Relaxed structures from a DFT study of Ru(C2H5)Cp(CO)2 adsorbed on Ru(0001) precovered with 7.5 O per nm²

They can include metastable forms and reference structures, such as a clean host or a free molecule. Learned potentials proposed many of the starting structures, and made any amorphous part.

A slab (C9H10O14Ru101), relaxed in rev-vdW-DF2 with the first 50 atoms held:
134
Lattice="13.5531 0 0 -6.7765 11.7373 0 0 0 27.5" pbc="T T F"
Ru 0 1.565 6
Ru 2.711 1.565 6
Ru 5.421 1.565 6
Ru 8.132 1.565 6
Ru 10.842 1.565 6
Ru -1.355 3.912 6
Ru 1.355 3.912 6
Ru 4.066 3.912 6
Ru 6.777 3.912 6
Ru 9.487 3.912 6
Ru -2.711 6.26 6
Ru 0 6.26 6
Ru 2.711 6.26 6
Ru 5.421 6.26 6
Ru 8.132 6.26 6
Ru -4.066 8.607 6
Ru -1.355 8.607 6
Ru 1.355 8.607 6
Ru 4.066 8.607 6
Ru 6.776 8.607 6
Ru -5.421 10.955 6
Ru -2.711 10.955 6
Ru 0 10.955 6
Ru 2.711 10.955 6
Ru 5.421 10.955 6
Ru 1.355 0.782 8.138
Ru 4.066 0.782 8.138
Ru 6.777 0.782 8.138
Ru 9.487 0.782 8.138
Ru 12.198 0.782 8.138
Ru 0 3.13 8.138
Ru 2.711 3.13 8.138
Ru 5.421 3.13 8.138
Ru 8.132 3.13 8.138
Ru 10.843 3.13 8.138
Ru -1.355 5.477 8.138
Ru 1.355 5.477 8.138
Ru 4.066 5.477 8.138
Ru 6.777 5.477 8.138
Ru 9.487 5.477 8.138
Ru -2.711 7.825 8.138
Ru 0 7.825 8.138
Ru 2.711 7.825 8.138
Ru 5.421 7.825 8.138
Ru 8.132 7.825 8.138
Ru -4.066 10.172 8.138
Ru -1.355 10.172 8.138
Ru 1.355 10.172 8.138
Ru 4.066 10.172 8.138
Ru 6.777 10.172 8.138
Ru 10.835 1.566 10.245
Ru -1.326 3.899 10.244
Ru -2.713 6.242 10.235
Ru -2.708 10.963 10.245
Ru 2.716 10.953 10.248
Ru -0.014 1.589 10.277
Ru 2.725 1.577 10.313
Ru 5.413 1.568 10.267
Ru 8.137 1.568 10.273
Ru 1.356 3.906 10.252
Ru 4.077 3.898 10.268
Ru 6.77 3.899 10.29
Ru 9.474 3.927 10.299
Ru 0.001 6.264 10.284
Ru 2.714 6.275 10.296
Ru 5.439 6.268 10.311
Ru 8.141 6.265 10.258
Ru -4.06 8.591 10.319
Ru -1.347 8.611 10.257
Ru 1.359 8.599 10.255
Ru 4.069 8.602 10.261
Ru 6.786 8.618 10.252
Ru -5.419 10.947 10.263
Ru -0.005 10.934 10.319
Ru 5.424 10.955 10.312
Ru 1.371 0.752 12.333
Ru 9.463 0.753 12.33
Ru -1.377 5.459 12.337
Ru 6.782 0.745 12.369
Ru 4.044 0.783 12.433
Ru 12.223 0.776 12.435
Ru 2.728 3.139 12.422
Ru 8.195 3.077 12.444
Ru 10.833 3.078 12.393
Ru 1.326 5.522 12.363
Ru 4.081 5.529 12.388
Ru 6.796 5.515 12.413
Ru 9.527 5.484 12.422
Ru -2.706 7.793 12.43
Ru 0.047 7.788 12.432
Ru 5.398 7.804 12.442
Ru 8.163 7.859 12.431
Ru -4.095 10.158 12.36
Ru -1.359 10.157 12.426
Ru 6.807 10.199 12.368
Ru -0.048 3.137 12.487
Ru 5.397 3.118 12.478
Ru 2.719 7.75 12.473
Ru 1.315 10.21 12.466
Ru 4.078 10.197 12.45
O 6.829 3.922 13.595
O 1.357 3.993 13.619
O -1.34 8.588 13.648
O 6.795 8.701 13.643
O -2.826 10.919 13.641
O 5.479 1.469 13.665
O 4.04 4.029 13.671
O -2.634 6.189 13.693
O 8.155 6.278 13.666
O 1.36 8.581 13.683
O 4.078 8.58 13.685
O 2.688 11.051 13.678
C -0.07 1.441 13.962
C 10.146 2.493 14.184
O 0.966 0.928 14.451
O 9 2.532 14.608
H 4.628 11.557 14.784
Ru 12.009 2.491 14.881
H -0.272 5.281 15.044
C 11.591 0.425 15.674
C -0.697 4.503 15.673
H -2.869 5.045 15.705
C -2.071 4.386 16.038
H 12.56 0.117 16.089
H 1.087 3.238 16.17
H 9.503 0.674 16.273
C 0.025 3.436 16.291
C 10.449 0.259 16.649
H 3.504 10.914 16.792
C 11.346 3.236 16.87
C -0.9 2.655 17.034
H 10.42 2.882 17.312
H 10.652 0.686 17.643
H -0.659 1.778 17.626

A slab (C9H10O14Ru101), relaxed in rev-vdW-DF2 with the first 50 atoms held:
134
Lattice="13.5531 0 0 -6.7765 11.7373 0 0 0 27.5" pbc="T T F"
Ru 0 1.565 6
Ru 2.711 1.565 6
Ru 5.421 1.565 6
Ru 8.132 1.565 6
Ru 10.842 1.565 6
Ru -1.355 3.912 6
Ru 1.355 3.912 6
Ru 4.066 3.912 6
Ru 6.777 3.912 6
Ru 9.487 3.912 6
Ru -2.711 6.26 6
Ru 0 6.26 6
Ru 2.711 6.26 6
Ru 5.421 6.26 6
Ru 8.132 6.26 6
Ru -4.066 8.607 6
Ru -1.355 8.607 6
Ru 1.355 8.607 6
Ru 4.066 8.607 6
Ru 6.776 8.607 6
Ru -5.421 10.955 6
Ru -2.711 10.955 6
Ru 0 10.955 6
Ru 2.711 10.955 6
Ru 5.421 10.955 6
Ru 1.355 0.782 8.138
Ru 4.066 0.782 8.138
Ru 6.777 0.782 8.138
Ru 9.487 0.782 8.138
Ru 12.198 0.782 8.138
Ru 0 3.13 8.138
Ru 2.711 3.13 8.138
Ru 5.421 3.13 8.138
Ru 8.132 3.13 8.138
Ru 10.843 3.13 8.138
Ru -1.355 5.477 8.138
Ru 1.355 5.477 8.138
Ru 4.066 5.477 8.138
Ru 6.777 5.477 8.138
Ru 9.487 5.477 8.138
Ru -2.711 7.825 8.138
Ru 0 7.825 8.138
Ru 2.711 7.825 8.138
Ru 5.421 7.825 8.138
Ru 8.132 7.825 8.138
Ru -4.066 10.172 8.138
Ru -1.355 10.172 8.138
Ru 1.355 10.172 8.138
Ru 4.066 10.172 8.138
Ru 6.777 10.172 8.138
Ru 2.721 1.571 10.244
Ru -2.698 6.25 10.242
Ru -0.012 6.258 10.236
Ru 4.07 8.601 10.245
Ru 6.784 8.595 10.237
Ru -0.007 10.954 10.249
Ru -0.015 1.549 10.276
Ru 8.141 1.579 10.251
Ru 10.852 1.55 10.273
Ru -1.352 3.932 10.261
Ru 1.377 3.906 10.255
Ru 4.06 3.909 10.253
Ru 6.792 3.905 10.258
Ru 9.481 3.899 10.285
Ru 2.714 6.27 10.286
Ru 5.424 6.277 10.297
Ru 8.14 6.266 10.294
Ru -4.075 8.606 10.259
Ru 1.359 8.607 10.253
Ru 2.699 10.95 10.283
Ru -5.427 10.957 10.321
Ru -2.71 10.969 10.254
Ru 5.425 10.963 10.268
Ru 5.422 1.579 10.36
Ru -1.354 8.607 10.352
Ru 9.51 0.755 12.35
Ru -0.034 3.125 12.31
Ru 1.349 5.445 12.341
Ru 4.081 0.8 12.448
Ru 6.771 0.786 12.432
Ru 10.89 3.119 12.428
Ru 2.678 3.182 12.414
Ru 8.153 3.181 12.414
Ru -1.346 5.455 12.413
Ru 4.032 5.532 12.381
Ru 6.811 5.524 12.383
Ru 9.494 5.452 12.358
Ru -2.713 7.821 12.436
Ru 0 7.819 12.435
Ru 2.754 7.806 12.435
Ru 8.1 7.793 12.447
Ru -1.358 10.184 12.443
Ru 1.338 10.173 12.413
Ru 4.028 10.21 12.357
Ru 6.793 10.204 12.449
Ru 1.333 0.798 12.457
Ru 12.168 0.797 12.511
Ru 5.425 3.148 12.456
Ru 5.418 7.782 12.456
Ru -4.039 10.168 12.477
O 8.218 1.566 13.612
O 1.376 8.594 13.65
O 2.695 1.638 13.663
O 4.028 4.031 13.654
O 6.811 4.021 13.659
O -2.752 6.187 13.652
O 0.06 6.189 13.655
O -4.064 8.555 13.683
O 6.744 8.581 13.678
O 4.076 8.683 13.656
O -2.67 10.974 13.711
O 0.015 10.965 13.685
C -5.567 11.043 13.905
H 4.666 11.581 13.87
C 10.629 3.204 14.532
Ru -1.081 2.486 14.635
C 11.773 0.506 14.855
H 1.331 4.358 14.929
O -5.485 11.01 15.092
O 9.786 3.623 15.244
H 5.828 11.635 15.234
H 9.637 0.806 15.325
C 0.623 3.763 15.497
C 10.519 0.272 15.698
H 1.666 1.777 15.668
H 3.501 10.934 15.743
H -1.08 5.186 15.837
C 0.815 2.406 15.915
C -0.632 4.208 16.002
H 10.706 0.61 16.73
C -0.298 2.037 16.725
C -1.2 3.133 16.777
H -0.438 1.067 17.193
H 11.393 3.161 17.286

A slab (C9H10O14Ru101), relaxed in rev-vdW-DF2 with the first 50 atoms held:
134
Lattice="13.5531 0 0 -6.7765 11.7373 0 0 0 27.5" pbc="T T F"
Ru 0 1.565 6
Ru 2.711 1.565 6
Ru 5.421 1.565 6
Ru 8.132 1.565 6
Ru 10.842 1.565 6
Ru -1.355 3.912 6
Ru 1.355 3.912 6
Ru 4.066 3.912 6
Ru 6.777 3.912 6
Ru 9.487 3.912 6
Ru -2.711 6.26 6
Ru 0 6.26 6
Ru 2.711 6.26 6
Ru 5.421 6.26 6
Ru 8.132 6.26 6
Ru -4.066 8.607 6
Ru -1.355 8.607 6
Ru 1.355 8.607 6
Ru 4.066 8.607 6
Ru 6.776 8.607 6
Ru -5.421 10.955 6
Ru -2.711 10.955 6
Ru 0 10.955 6
Ru 2.711 10.955 6
Ru 5.421 10.955 6
Ru 1.355 0.782 8.138
Ru 4.066 0.782 8.138
Ru 6.777 0.782 8.138
Ru 9.487 0.782 8.138
Ru 12.198 0.782 8.138
Ru 0 3.13 8.138
Ru 2.711 3.13 8.138
Ru 5.421 3.13 8.138
Ru 8.132 3.13 8.138
Ru 10.843 3.13 8.138
Ru -1.355 5.477 8.138
Ru 1.355 5.477 8.138
Ru 4.066 5.477 8.138
Ru 6.777 5.477 8.138
Ru 9.487 5.477 8.138
Ru -2.711 7.825 8.138
Ru 0 7.825 8.138
Ru 2.711 7.825 8.138
Ru 5.421 7.825 8.138
Ru 8.132 7.825 8.138
Ru -4.066 10.172 8.138
Ru -1.355 10.172 8.138
Ru 1.355 10.172 8.138
Ru 4.066 10.172 8.138
Ru 6.777 10.172 8.138
Ru 6.785 3.919 10.248
Ru -0.005 10.944 10.244
Ru 2.713 1.533 10.277
Ru 0.025 1.554 10.301
Ru 5.424 1.561 10.263
Ru 8.135 1.552 10.322
Ru 10.842 1.57 10.251
Ru -1.346 3.916 10.271
Ru 1.348 3.932 10.276
Ru 4.09 3.913 10.305
Ru 9.502 3.891 10.286
Ru 8.124 6.249 10.288
Ru -2.695 6.257 10.265
Ru -0.007 6.253 10.263
Ru 2.718 6.258 10.252
Ru 5.434 6.259 10.256
Ru -4.054 8.612 10.256
Ru -1.377 8.603 10.283
Ru 1.372 8.614 10.322
Ru 4.07 8.599 10.252
Ru 6.774 8.597 10.275
Ru -5.389 10.972 10.278
Ru -2.737 10.964 10.312
Ru 2.706 10.953 10.254
Ru 5.395 10.959 10.271
Ru 2.689 3.177 12.327
Ru 6.707 10.18 12.309
Ru 6.782 0.75 12.422
Ru 9.475 0.82 12.443
Ru 12.217 0.755 12.362
Ru 0.05 3.116 12.368
Ru 5.449 3.143 12.398
Ru 8.2 3.118 12.383
Ru 4.073 5.439 12.433
Ru 1.387 5.481 12.413
Ru 6.846 5.5 12.428
Ru 9.469 5.452 12.358
Ru 5.485 7.833 12.442
Ru 8.081 7.793 12.353
Ru -2.72 7.863 12.437
Ru -0.003 7.853 12.366
Ru -1.355 10.128 12.377
Ru 1.306 10.14 12.418
Ru 4.083 10.133 12.395
Ru 1.309 0.811 12.515
Ru 4.022 0.785 12.529
Ru 10.811 3.095 12.453
Ru -1.349 5.484 12.476
Ru 2.703 7.836 12.466
Ru -4.064 10.206 12.522
O -1.28 3.828 13.631
O 6.901 3.896 13.639
O -2.814 6.245 13.64
O 0.042 6.356 13.646
O -4.173 8.551 13.641
O 2.697 10.941 13.611
O 10.918 1.501 13.674
O 5.455 1.606 13.652
O 2.723 6.2 13.678
O 5.485 6.237 13.659
O 4.13 8.625 13.677
O -0.068 10.871 13.693
C -5.626 10.879 13.993
C 2.72 1.78 14.055
O 2.82 2.961 14.442
O 6.962 10.21 14.423
Ru 2.625 0.039 14.926
H 0.267 1.449 14.991
H -2.089 9.506 15.022
H 5.561 0.271 15.548
C -2.584 10.231 15.665
C 0.815 1.051 15.853
C -2.11 11.551 15.961
H 0.243 0.204 16.251
H -4.404 9.114 16.345
C -3.791 10.011 16.389
H 1.695 2.947 16.478
C 3.738 0.422 16.845
C 1.056 2.144 16.868
H 0.08 2.603 17.107
C -4.078 11.196 17.113
H 3.808 1.425 17.256
H 1.482 1.785 17.816
H -4.924 11.339 17.777

A slab (C9H10O14Ru101), relaxed in rev-vdW-DF2 with the first 50 atoms held:
134
Lattice="13.5531 0 0 -6.7765 11.7373 0 0 0 27.5" pbc="T T F"
Ru 0 1.565 6
Ru 2.711 1.565 6
Ru 5.421 1.565 6
Ru 8.132 1.565 6
Ru 10.842 1.565 6
Ru -1.355 3.912 6
Ru 1.355 3.912 6
Ru 4.066 3.912 6
Ru 6.777 3.912 6
Ru 9.487 3.912 6
Ru -2.711 6.26 6
Ru 0 6.26 6
Ru 2.711 6.26 6
Ru 5.421 6.26 6
Ru 8.132 6.26 6
Ru -4.066 8.607 6
Ru -1.355 8.607 6
Ru 1.355 8.607 6
Ru 4.066 8.607 6
Ru 6.776 8.607 6
Ru -5.421 10.955 6
Ru -2.711 10.955 6
Ru 0 10.955 6
Ru 2.711 10.955 6
Ru 5.421 10.955 6
Ru 1.355 0.782 8.138
Ru 4.066 0.782 8.138
Ru 6.777 0.782 8.138
Ru 9.487 0.782 8.138
Ru 12.198 0.782 8.138
Ru 0 3.13 8.138
Ru 2.711 3.13 8.138
Ru 5.421 3.13 8.138
Ru 8.132 3.13 8.138
Ru 10.843 3.13 8.138
Ru -1.355 5.477 8.138
Ru 1.355 5.477 8.138
Ru 4.066 5.477 8.138
Ru 6.777 5.477 8.138
Ru 9.487 5.477 8.138
Ru -2.711 7.825 8.138
Ru 0 7.825 8.138
Ru 2.711 7.825 8.138
Ru 5.421 7.825 8.138
Ru 8.132 7.825 8.138
Ru -4.066 10.172 8.138
Ru -1.355 10.172 8.138
Ru 1.355 10.172 8.138
Ru 4.066 10.172 8.138
Ru 6.777 10.172 8.138
Ru 2.717 6.264 10.25
Ru -0.013 10.949 10.239
Ru 2.716 1.548 10.262
Ru 0.024 1.556 10.295
Ru 5.431 1.558 10.294
Ru 8.141 1.557 10.282
Ru 10.844 1.558 10.264
Ru -1.345 3.922 10.271
Ru 1.351 3.925 10.282
Ru 4.075 3.92 10.276
Ru 6.789 3.914 10.258
Ru 9.491 3.89 10.316
Ru 8.123 6.247 10.291
Ru -2.694 6.255 10.271
Ru -0.008 6.252 10.263
Ru 5.436 6.262 10.26
Ru -4.058 8.61 10.251
Ru -1.378 8.611 10.286
Ru 1.369 8.611 10.319
Ru 4.072 8.596 10.255
Ru 6.776 8.6 10.278
Ru -5.385 10.973 10.287
Ru -2.728 10.952 10.267
Ru 2.707 10.959 10.269
Ru 5.402 10.954 10.268
Ru 2.714 3.171 12.329
Ru 6.722 10.19 12.313
Ru 4.069 0.833 12.443
Ru 6.727 0.756 12.444
Ru 12.229 0.757 12.364
Ru 0.056 3.113 12.374
Ru 5.41 3.123 12.351
Ru 10.854 3.109 12.444
Ru 8.153 3.151 12.449
Ru 9.448 5.444 12.38
Ru 1.379 5.483 12.42
Ru 4.051 5.461 12.415
Ru 6.84 5.496 12.44
Ru 5.488 7.847 12.437
Ru 8.083 7.798 12.357
Ru -2.725 7.852 12.43
Ru -0.011 7.859 12.366
Ru 1.307 10.118 12.437
Ru 4.081 10.149 12.398
Ru -1.348 10.172 12.361
Ru 1.33 0.799 12.474
Ru 9.51 0.786 12.483
Ru -1.352 5.482 12.477
Ru 2.698 7.848 12.464
Ru -4.054 10.199 12.506
O -1.261 3.844 13.647
O 6.721 3.89 13.642
O -2.817 6.24 13.643
O 5.474 6.255 13.638
O 0.031 6.366 13.647
O -4.163 8.554 13.641
O 2.718 10.886 13.637
O 10.97 1.524 13.678
O 8.085 1.593 13.665
O 2.714 6.216 13.678
O 4.14 8.633 13.668
O -0.09 10.885 13.706
C -5.539 10.967 13.963
C 3.125 1.813 14.056
O 3.133 2.996 14.441
O 7.047 10.315 14.424
Ru 2.788 0.076 14.883
H 0.591 1.734 14.903
H -2.007 9.457 15.002
H 5.708 0.182 15.573
C -2.497 10.191 15.637
C 1.055 1.243 15.768
C -1.995 11.495 15.952
H 0.375 0.45 16.104
H -4.366 9.125 16.258
C -3.729 10.003 16.326
H 2.077 3.019 16.52
C 3.846 0.387 16.821
C 1.345 2.266 16.842
H 0.406 2.808 17.051
C -4.005 11.191 17.052
H 3.941 1.38 17.249
H -4.868 11.355 17.69
H 1.68 1.831 17.795

A slab (C9H10O14Ru101), relaxed in rev-vdW-DF2 with the first 50 atoms held:
134
Lattice="13.5531 0 0 -6.7765 11.7373 0 0 0 27.5" pbc="T T F"
Ru 0 1.565 6
Ru 2.711 1.565 6
Ru 5.421 1.565 6
Ru 8.132 1.565 6
Ru 10.842 1.565 6
Ru -1.355 3.912 6
Ru 1.355 3.912 6
Ru 4.066 3.912 6
Ru 6.777 3.912 6
Ru 9.487 3.912 6
Ru -2.711 6.26 6
Ru 0 6.26 6
Ru 2.711 6.26 6
Ru 5.421 6.26 6
Ru 8.132 6.26 6
Ru -4.066 8.607 6
Ru -1.355 8.607 6
Ru 1.355 8.607 6
Ru 4.066 8.607 6
Ru 6.776 8.607 6
Ru -5.421 10.955 6
Ru -2.711 10.955 6
Ru 0 10.955 6
Ru 2.711 10.955 6
Ru 5.421 10.955 6
Ru 1.355 0.782 8.138
Ru 4.066 0.782 8.138
Ru 6.777 0.782 8.138
Ru 9.487 0.782 8.138
Ru 12.198 0.782 8.138
Ru 0 3.13 8.138
Ru 2.711 3.13 8.138
Ru 5.421 3.13 8.138
Ru 8.132 3.13 8.138
Ru 10.843 3.13 8.138
Ru -1.355 5.477 8.138
Ru 1.355 5.477 8.138
Ru 4.066 5.477 8.138
Ru 6.777 5.477 8.138
Ru 9.487 5.477 8.138
Ru -2.711 7.825 8.138
Ru 0 7.825 8.138
Ru 2.711 7.825 8.138
Ru 5.421 7.825 8.138
Ru 8.132 7.825 8.138
Ru -4.066 10.172 8.138
Ru -1.355 10.172 8.138
Ru 1.355 10.172 8.138
Ru 4.066 10.172 8.138
Ru 6.777 10.172 8.138
Ru 1.372 3.921 10.25
Ru 9.481 3.907 10.249
Ru 5.418 1.548 10.283
Ru 0.018 1.561 10.293
Ru 2.707 1.573 10.255
Ru 8.147 1.578 10.275
Ru 10.835 1.567 10.282
Ru -1.355 3.904 10.289
Ru 4.054 3.894 10.298
Ru 6.789 3.909 10.276
Ru 8.125 6.246 10.287
Ru -2.709 6.277 10.298
Ru 0.016 6.261 10.258
Ru 2.697 6.25 10.3
Ru 5.435 6.268 10.259
Ru -4.059 8.6 10.254
Ru -1.345 8.597 10.255
Ru 1.345 8.599 10.302
Ru 4.081 8.614 10.263
Ru 6.766 8.598 10.3
Ru -2.72 10.947 10.313
Ru 5.409 10.947 10.281
Ru -5.42 10.957 10.258
Ru -0.007 10.957 10.29
Ru 2.72 10.954 10.264
Ru 12.19 0.839 12.332
Ru 1.317 0.75 12.417
Ru 4.147 0.738 12.399
Ru 6.686 0.73 12.421
Ru 9.515 0.769 12.424
Ru -0.073 3.068 12.399
Ru 5.39 3.111 12.363
Ru 10.94 3.114 12.399
Ru 2.749 3.162 12.436
Ru 4.017 5.442 12.378
Ru -1.38 5.479 12.371
Ru 6.774 5.512 12.443
Ru 9.527 5.491 12.373
Ru -2.767 7.803 12.423
Ru 0.062 7.833 12.44
Ru 2.661 7.793 12.385
Ru 8.113 7.765 12.384
Ru -4.104 10.147 12.441
Ru 1.315 10.144 12.372
Ru 4.108 10.181 12.445
Ru 6.715 10.169 12.38
Ru -1.35 10.261 12.395
Ru 8.144 3.136 12.469
Ru 1.398 5.495 12.467
Ru 5.461 7.842 12.453
O 2.785 1.531 13.592
O 8.096 1.493 13.611
O 1.274 3.845 13.622
O 6.688 3.906 13.636
O 9.653 3.971 13.635
O -0.065 6.225 13.645
O 5.346 6.236 13.641
O 4.018 8.569 13.626
O -1.345 8.685 13.585
O 2.671 10.906 13.625
O -4.145 8.528 13.68
O -5.539 10.923 13.666
H 0.697 11.301 15.707
C 6 1.251 15.816
H 6.636 2.132 15.768
H -1.499 9.699 15.849
C -0.337 11.632 15.781
C 4.569 1.249 15.933
C -1.496 10.785 15.872
C -2.642 11.631 15.945
H 3.927 2.125 15.961
H -3.675 11.298 16.016
H -3.549 9.568 17.7
Ru 5.434 0.26 17.808
H 2.868 0.23 18.532
C -3.39 9.859 18.749
C -0.308 10.939 18.943
C -3.09 11.339 18.912
C 5.555 1.697 18.99
H -2.582 9.23 19.149
H -4.31 9.594 19.299
O 0.347 10.277 19.632
O 5.628 2.607 19.701
H -2.943 11.59 19.971
